Relaxed structures: Fm-3m Rb2SnCl6(111) on F-43m BAs(111)B

1 cell of Rb2SnCl6(111) on 4 of BAs(111)B, with [1-10] along [10-1]; the film is strained by −4.6% and −4.6% in the plane and +2.7% along its normal. The learned potential PET-MAD placed the film on the substrate, for up to three pairs of terminations. DFT then relaxed up to 6 Å on each side of the interface, with the rest of the substrate held and the rest of the film rigid, and the same atoms of each slab alone.

The interface (32 As, 32 B, 24 Cl, 8 Rb and 4 Sn atoms), relaxed in r2SCAN+rVV10:
100
Lattice="6.7606 0 0 -3.3803 5.8548 0 0 0 60.48" pbc="T T F"
B 1.694 1.057 7.829
B 0.07 3.866 7.827
B 3.316 3.871 7.83
As -0.113 1.885 7.971
As 3.495 1.893 7.968
As -1.687 4.883 8.03
As 1.692 5.016 7.969
B -0.004 1.949 10.118
B 3.39 1.949 10.119
B 1.693 4.89 10.118
B -1.687 4.881 10.176
As -0.001 0.005 10.824
As 3.387 0.005 10.824
As -1.688 2.926 10.824
As 1.693 2.931 10.81
B 0 0 12.882
B 3.38 0 12.882
B -1.69 2.927 12.882
B 1.69 2.927 12.882
As 1.69 0.976 13.572
As 5.07 0.976 13.572
As 0 3.903 13.572
As 3.38 3.903 13.572
B 1.69 0.976 15.642
B 5.07 0.976 15.642
B 0 3.903 15.642
B 3.38 3.903 15.642
As 0 1.952 16.332
As 3.38 1.952 16.332
As -1.69 4.879 16.332
As 1.69 4.879 16.332
B 0 1.952 18.402
B 3.38 1.952 18.402
B -1.69 4.879 18.402
B 1.69 4.879 18.402
As 0 0 19.092
As 3.38 0 19.092
As -1.69 2.927 19.092
As 1.69 2.927 19.092
B 0 0 21.162
B 3.38 0 21.162
B -1.69 2.927 21.162
B 1.69 2.927 21.162
As 1.69 0.976 21.852
As 5.07 0.976 21.852
As 0 3.903 21.852
As 3.38 3.903 21.852
B 1.689 0.977 23.923
B 5.07 0.976 23.928
B 0 3.903 23.923
B 3.379 3.904 23.923
As 0.003 1.955 24.6
As 3.374 1.956 24.6
As -1.692 4.88 24.603
As 1.688 4.874 24.599
B -0.007 1.949 26.679
B 3.385 1.949 26.679
B -1.689 4.876 26.742
B 1.689 4.884 26.679
As 3.381 0.002 27.32
As 5.069 2.925 27.326
As 3.379 5.854 27.311
As 1.687 2.928 27.37
B 1.677 2.931 29.493
Cl 1.667 1.179 30.141
Cl 0.163 3.8 30.158
Cl 3.178 3.795 30.172
Rb 5.058 0.985 30.38
Sn -1.566 5.051 32.958
Cl 3.889 0.471 33.47
Cl 0.494 0.5 34.611
Cl -1.162 3.431 34.81
Rb 2.137 3.342 34.886
Cl 0.285 2.288 37.738
Cl 3.676 2.27 37.738
Rb -1.395 5.212 37.654
Cl 1.995 5.219 37.732
Sn 1.985 3.262 39.173
Cl 1.976 1.304 40.611
Cl 0.292 4.248 40.608
Cl 3.683 4.235 40.612
Rb 5.364 1.31 40.694
Rb 1.985 3.26 43.596
Cl 0.295 0.319 43.68
Cl 3.665 0.336 43.68
Cl -1.385 3.268 43.674
Sn 5.365 1.31 45.115
Cl 3.672 2.296 46.55
Cl 0.303 2.283 46.554
Rb -1.397 5.213 46.636
Cl 1.976 5.207 46.553
Rb 5.365 1.308 49.488
Cl 1.988 1.307 49.622
Cl 0.294 4.23 49.626
Cl 3.674 4.237 49.628
Sn -1.394 5.211 51.089
Rb 1.987 3.262 52.421
Cl 0.277 0.35 52.492
Cl 3.696 0.345 52.495
Cl -1.398 3.243 52.506

The strained slab of Fm-3m Rb2SnCl6(111) alone (24 Cl, 8 Rb and 4 Sn atoms), relaxed in r2SCAN+rVV10:
36
Lattice="6.7606 0 0 -3.3803 5.8548 0 0 0 34.56" pbc="T T F"
Cl 1.934 1.304 6.92
Cl 0.261 4.193 6.928
Cl 3.603 4.199 6.922
Rb 5.313 1.282 7
Sn -1.449 5.185 8.331
Cl 0.24 0.309 9.793
Cl 3.621 0.306 9.797
Cl -1.455 3.235 9.799
Rb 1.93 3.233 9.933
Rb -1.45 5.181 12.787
Cl 3.622 2.239 12.871
Cl 0.231 2.257 12.871
Cl 1.941 5.188 12.866
Sn 1.931 3.231 14.306
Cl 1.921 1.273 15.744
Cl 0.238 4.217 15.741
Cl 3.629 4.204 15.745
Rb 5.31 1.279 15.827
Rb 1.931 3.229 18.729
Cl 0.241 0.288 18.813
Cl 3.611 0.305 18.813
Cl -1.44 3.236 18.807
Sn 5.311 1.279 20.248
Cl 0.248 2.252 21.687
Cl 3.618 2.265 21.683
Cl 1.921 5.176 21.686
Rb -1.451 5.182 21.769
Rb 5.311 1.278 24.621
Cl 1.934 1.276 24.755
Cl 0.24 4.199 24.759
Cl 3.62 4.206 24.761
Sn -1.448 5.18 26.222
Cl 0.223 0.319 27.625
Cl 3.642 0.314 27.628
Cl -1.452 3.212 27.64
Rb 1.933 3.231 27.554

The interface (32 As, 32 B, 24 Cl, 8 Rb and 4 Sn atoms), relaxed in r2SCAN+rVV10:
100
Lattice="6.7606 0 0 -3.3803 5.8548 0 0 0 60.48" pbc="T T F"
As -1.663 2.957 7.362
B -0.207 2.083 8.862
B 3.592 2.073 8.85
B -1.673 4.651 8.914
B 1.708 4.896 9.145
As 0.042 0.033 9.374
As 3.377 0.029 9.374
As 1.701 2.927 9.375
As 5.051 2.939 10.008
B 0.003 0.014 11.579
B 3.379 0.015 11.578
B 1.688 2.916 11.596
B 5.073 2.915 11.927
As 1.693 0.97 12.297
As 3.355 3.919 12.349
As 5.07 0.942 12.357
As 0.022 3.932 12.354
B 1.69 0.976 14.412
B 5.07 0.976 14.412
B 0 3.903 14.412
B 3.38 3.903 14.412
As 0 1.952 15.102
As 3.38 1.952 15.102
As -1.69 4.879 15.102
As 1.69 4.879 15.102
B 0 1.952 17.172
B 3.38 1.952 17.172
B -1.69 4.879 17.172
B 1.69 4.879 17.172
As 0 0 17.862
As 3.38 0 17.862
As -1.69 2.927 17.862
As 1.69 2.927 17.862
B 0 0 19.932
B 3.38 0 19.932
B -1.69 2.927 19.932
B 1.69 2.927 19.932
As 1.69 0.976 20.622
As 5.07 0.976 20.622
As 0 3.903 20.622
As 3.38 3.903 20.622
B 1.69 0.976 22.692
B 5.07 0.976 22.692
B 0 3.903 22.692
B 3.38 3.903 22.692
As 0 1.952 23.382
As 3.38 1.952 23.382
As -1.69 4.879 23.382
As 1.69 4.879 23.382
B 3.377 1.952 25.33
B -0.003 1.939 25.505
B -1.701 4.882 25.503
B 1.698 4.882 25.504
As 3.379 0.054 26.133
As 1.734 2.897 26.142
As 5.02 2.898 26.142
As 3.38 5.852 26.234
B 3.377 0.921 28.004
B 2.483 2.452 28.022
B 4.258 2.458 28.018
B -3.371 5.843 28.307
As 1.664 0.95 29.302
As 5.084 0.946 29.306
As 3.37 3.921 29.311
Cl -1.796 3.247 32.539
Cl 1.604 3.256 32.498
Cl -0.08 0.267 32.608
Rb 3.299 0.334 32.627
Sn -0.078 2.292 33.95
Cl 1.627 1.342 35.41
Cl 5.001 1.336 35.435
Cl -0.071 4.265 35.383
Rb 3.306 4.254 35.529
Rb -0.1 2.292 38.37
Cl 1.589 5.232 38.448
Cl 3.273 2.286 38.454
Cl -1.777 5.214 38.453
Sn 3.279 4.245 39.888
Cl -0.095 0.347 41.327
Cl -1.79 3.258 41.326
Cl 1.579 3.272 41.323
Rb 3.279 0.341 41.409
Rb 3.281 4.244 44.311
Cl 1.589 1.329 44.389
Cl 4.983 1.31 44.395
Cl -0.108 4.237 44.395
Sn 3.279 0.342 45.83
Cl 3.286 2.299 47.269
Cl -1.801 5.223 47.265
Cl 1.59 5.21 47.268
Rb -0.102 2.292 47.351
Rb 3.28 0.341 50.204
Cl -0.101 0.34 50.343
Cl -1.787 3.27 50.337
Cl 1.595 3.265 50.341
Sn -0.099 2.293 51.804
Rb 3.28 4.247 53.136
Cl 1.604 1.306 53.222
Cl 4.947 1.31 53.208
Cl -0.1 4.269 53.21
